Relaxed structures: Pnma TaVO5(100) on Fm-3m CaF2(111)

2 cells of TaVO5(100) on 6 of CaF2(111), with [001] along [1-21]; the film is strained by +3.9% and −4.4% in the plane and +0.5% along its normal. The learned potential PET-MAD placed the film on the substrate, for up to three pairs of terminations. DFT then relaxed up to 6 Å on each side of the interface, with the rest of the substrate held and the rest of the film rigid, and the same atoms of each slab alone.

The interface (36 Ca, 72 F, 80 O, 16 Ta and 16 V atoms), relaxed in r2SCAN+rVV10:
220
Lattice="0 6.6465 0 -11.5121 0 0 0 0 57.6" pbc="T T F"
F -11.508 0.002 7.297
F -7.67 0.002 7.297
F -3.833 0.002 7.297
F -9.589 3.325 7.297
F -5.752 3.325 7.297
F -1.914 3.325 7.297
Ca -9.591 1.106 8.106
Ca -5.754 1.106 8.106
Ca -1.917 1.106 8.106
Ca -11.51 4.429 8.106
Ca -7.673 4.429 8.106
Ca -3.835 4.429 8.106
F -11.508 2.216 8.897
F -7.67 2.216 8.897
F -3.833 2.216 8.897
F -9.589 5.539 8.897
F -5.752 5.539 8.897
F -1.914 5.539 8.897
F -9.593 1.107 10.439
F -5.756 1.107 10.439
F -1.918 1.107 10.439
F -7.674 4.431 10.439
F -3.837 4.431 10.439
F 0 4.431 10.439
Ca -7.678 2.215 11.223
Ca -3.841 2.215 11.223
Ca -0.004 2.215 11.223
Ca -9.597 5.538 11.223
Ca -5.76 5.538 11.223
Ca -1.922 5.538 11.223
F -9.593 3.322 12.012
F -5.756 3.322 12.012
F -1.919 3.322 12.012
F -7.675 6.645 12.012
F -3.837 6.645 12.012
F 0 6.645 12.012
F -7.675 2.216 13.583
F -3.837 2.216 13.583
F 0 2.216 13.583
F -9.593 5.539 13.583
F -5.756 5.539 13.583
F -1.919 5.539 13.583
Ca -7.675 0 14.366
Ca -3.837 0 14.366
Ca 0 0 14.366
Ca -9.593 3.323 14.366
Ca -5.756 3.323 14.366
Ca -1.919 3.323 14.366
F -9.593 1.108 15.149
F -5.756 1.108 15.149
F -1.919 1.108 15.149
F -7.675 4.431 15.149
F -3.837 4.431 15.149
F 0 4.431 15.149
F -7.675 0 16.716
F -3.837 0 16.716
F 0 0 16.716
F -9.593 3.323 16.716
F -5.756 3.323 16.716
F -1.919 3.323 16.716
Ca -9.593 1.108 17.499
Ca -5.756 1.108 17.499
Ca -1.919 1.108 17.499
Ca -7.675 4.431 17.499
Ca -3.837 4.431 17.499
Ca 0 4.431 17.499
F -7.675 2.216 18.283
F -3.837 2.216 18.283
F 0 2.216 18.283
F -9.593 5.539 18.283
F -5.756 5.539 18.283
F -1.919 5.539 18.283
F -9.585 1.129 19.848
F -1.929 1.129 19.848
F -7.678 4.453 19.844
F -3.836 4.453 19.844
F -5.757 1.146 19.857
F -0.001 4.43 19.869
Ca -0.001 2.234 20.621
Ca -9.589 5.554 20.631
Ca -5.757 5.59 20.606
Ca -1.925 5.553 20.631
Ca -7.66 2.243 20.659
Ca -3.854 2.243 20.659
F -7.681 0.034 21.419
F -3.834 0.033 21.419
F -0.002 0.037 21.39
F -5.757 3.427 21.412
F -9.54 3.314 21.463
F -1.974 3.313 21.464
F -0.001 2.302 22.919
F -9.603 5.559 22.923
F -1.913 5.557 22.923
F -5.758 5.693 22.969
F -7.48 2.213 23.067
F -4.038 2.212 23.068
Ca -0.002 0.095 23.703
Ca -7.709 0.017 23.769
Ca -3.808 0.016 23.768
Ca -9.644 3.367 23.801
Ca -1.87 3.366 23.802
Ca -5.758 3.57 23.755
F -9.53 1.125 24.406
F -1.987 1.123 24.404
F -0.001 4.624 24.523
F -7.764 4.522 24.551
F -3.753 4.521 24.551
F -5.762 0.574 25.256
O -0.008 2.277 25.704
O -5.764 2.958 26.008
V -5.764 1.714 27.007
V -0.008 1.683 27.184
O -7.36 0.932 27.284
O -4.167 0.934 27.283
O -10.041 0.758 27.386
O -1.486 0.758 27.389
O -0.007 3.03 28.291
Ta -8.583 6.587 28.395
Ta -2.947 6.587 28.395
O -5.764 2.726 28.548
O -7.186 5.287 28.745
O -4.346 5.289 28.744
O -10.023 5.338 28.922
O -1.509 5.335 28.921
Ta -5.765 4.312 29.593
Ta -0.009 4.422 29.617
O -8.521 0.939 29.929
O -3.011 0.939 29.93
O -10.103 3.172 30.579
O -1.425 3.169 30.578
O -7.319 3.357 30.63
O -4.209 3.36 30.63
V -8.661 2.421 30.908
V -2.869 2.421 30.908
O -5.767 5.302 31.374
O -0.011 5.313 31.385
O -8.642 1.891 32.522
O -2.886 1.891 32.522
V -5.763 5.548 33.096
V -0.006 5.548 33.096
O -10.101 6.381 33.497
O -7.168 6.399 33.502
O -4.345 6.381 33.497
O -1.413 6.399 33.502
O -5.768 4.099 33.984
O -0.012 4.099 33.984
Ta -8.642 0.981 34.241
Ta -2.886 0.981 34.241
O -10.089 2.002 34.941
O -4.333 2.002 34.941
O -7.212 2.013 34.955
O -1.456 2.013 34.955
Ta -5.764 3.033 35.654
Ta -0.008 3.033 35.654
O -8.647 6.558 35.911
O -2.891 6.558 35.911
O -10.053 4.264 36.397
O -7.223 4.278 36.398
O -4.297 4.264 36.397
O -1.467 4.278 36.398
V -8.642 5.111 36.799
V -2.886 5.111 36.799
O -5.765 2.121 37.373
O -0.009 2.121 37.373
O -8.645 5.444 38.497
O -2.889 5.444 38.497
V -5.765 1.788 39.071
V -0.009 1.788 39.071
O -10.105 0.949 39.473
O -7.18 0.947 39.473
O -4.349 0.949 39.473
O -1.424 0.947 39.473
O -5.765 3.235 39.96
O -0.009 3.235 39.96
Ta -8.642 6.357 40.216
Ta -2.886 6.357 40.216
O -10.087 5.335 40.921
O -7.202 5.331 40.922
O -4.331 5.335 40.921
O -1.446 5.331 40.922
Ta -5.764 4.304 41.629
Ta -0.008 4.304 41.629
O -8.645 0.777 41.887
O -2.889 0.777 41.887
O -10.051 3.072 42.371
O -7.226 3.061 42.371
O -4.295 3.072 42.371
O -1.47 3.061 42.371
V -8.641 2.225 42.775
V -2.885 2.225 42.775
O -5.767 5.214 43.35
O -0.011 5.214 43.35
O -8.647 2.035 44.504
O -2.891 2.035 44.504
V -5.764 5.769 44.954
V -0.008 5.769 44.954
O -10.117 6.601 45.239
O -7.166 6.607 45.239
O -4.361 6.601 45.239
O -1.41 6.607 45.239
O -5.763 4.328 45.998
O -0.006 4.328 45.998
Ta -8.642 1.092 46.253
Ta -2.886 1.092 46.253
O -10.116 1.99 47.037
O -7.17 1.997 47.03
O -4.36 1.99 47.037
O -1.414 1.997 47.03
Ta -5.762 3.286 47.499
Ta -0.006 3.286 47.499
O -8.637 6.239 47.464
O -2.881 6.239 47.464
O -10.156 4.09 48.596
O -7.127 4.08 48.601
O -4.4 4.09 48.596
O -1.371 4.08 48.601
V -8.639 5.029 48.74
V -2.883 5.029 48.74
O -8.639 5.756 50.135
O -2.883 5.756 50.135

The strained slab of Pnma TaVO5(100) alone (80 O, 16 Ta and 16 V atoms), relaxed in r2SCAN+rVV10:
112
Lattice="0 6.6465 0 -11.5121 0 0 0 0 38.4" pbc="T T F"
O -5.776 2.519 6.977
O -0.02 2.523 6.98
V -5.771 1.815 8.38
V -0.015 1.815 8.381
O -10.018 0.886 8.543
O -4.262 0.887 8.544
O -7.276 0.883 8.554
O -1.52 0.882 8.552
Ta -8.652 0.062 9.63
Ta -2.895 0.062 9.629
O -5.769 3.057 9.633
O -0.014 3.053 9.638
O -10.066 5.436 10.115
O -7.247 5.428 10.122
O -4.309 5.437 10.117
O -1.491 5.428 10.121
Ta -5.774 4.512 10.879
Ta -0.018 4.512 10.879
O -8.658 1.093 11.144
O -2.897 1.094 11.144
O -10.045 3.389 11.882
O -7.239 3.369 11.883
O -4.29 3.386 11.88
O -1.484 3.372 11.886
V -8.648 2.543 12.177
V -2.892 2.543 12.177
O -5.777 5.443 12.648
O -0.021 5.444 12.647
O -8.652 2.005 13.791
O -2.896 2.005 13.791
V -5.772 5.662 14.365
V -0.016 5.662 14.365
O -10.111 6.495 14.766
O -7.178 6.513 14.771
O -4.354 6.495 14.766
O -1.422 6.513 14.771
O -5.778 4.213 15.253
O -0.022 4.213 15.253
Ta -8.652 1.094 15.51
Ta -2.896 1.094 15.51
O -10.099 2.115 16.21
O -7.222 2.126 16.224
O -4.343 2.115 16.21
O -1.466 2.126 16.224
Ta -5.774 3.147 16.924
Ta -0.018 3.147 16.924
O -8.656 0.025 17.18
O -2.9 0.025 17.18
O -10.063 4.378 17.666
O -7.232 4.392 17.667
O -4.307 4.378 17.666
O -1.476 4.392 17.667
V -8.652 5.224 18.068
V -2.895 5.224 18.068
O -5.775 2.235 18.642
O -0.019 2.235 18.642
O -8.655 5.558 19.767
O -2.898 5.558 19.767
V -5.774 1.901 20.34
V -0.018 1.901 20.34
O -10.115 1.063 20.742
O -7.19 1.061 20.742
O -4.359 1.063 20.742
O -1.434 1.061 20.742
O -5.775 3.349 21.229
O -0.019 3.349 21.229
Ta -8.652 6.471 21.485
Ta -2.896 6.471 21.485
O -10.097 5.449 22.19
O -7.212 5.445 22.191
O -4.341 5.449 22.19
O -1.455 5.445 22.191
Ta -5.773 4.418 22.898
Ta -0.017 4.418 22.898
O -8.655 0.89 23.156
O -2.898 0.89 23.156
O -10.061 3.186 23.641
O -7.236 3.175 23.64
O -4.304 3.186 23.641
O -1.48 3.175 23.64
V -8.651 2.339 24.044
V -2.895 2.339 24.044
O -5.777 5.327 24.619
O -0.021 5.327 24.619
O -8.657 2.148 25.773
O -2.901 2.148 25.773
V -5.774 5.883 26.223
V -0.018 5.883 26.223
O -10.127 0.068 26.508
O -7.176 0.074 26.508
O -4.37 0.068 26.508
O -1.42 0.074 26.508
O -5.772 4.442 27.267
O -0.016 4.442 27.267
Ta -8.652 1.206 27.522
Ta -2.895 1.206 27.522
O -10.126 2.104 28.306
O -7.18 2.111 28.299
O -4.37 2.104 28.306
O -1.424 2.111 28.299
O -8.646 6.353 28.733
O -2.89 6.353 28.733
Ta -5.772 3.399 28.768
Ta -0.016 3.399 28.768
O -10.165 4.203 29.866
O -7.137 4.194 29.87
O -4.41 4.203 29.866
O -1.381 4.194 29.87
V -8.649 5.143 30.009
V -2.893 5.143 30.009
O -8.649 5.87 31.404
O -2.893 5.87 31.404
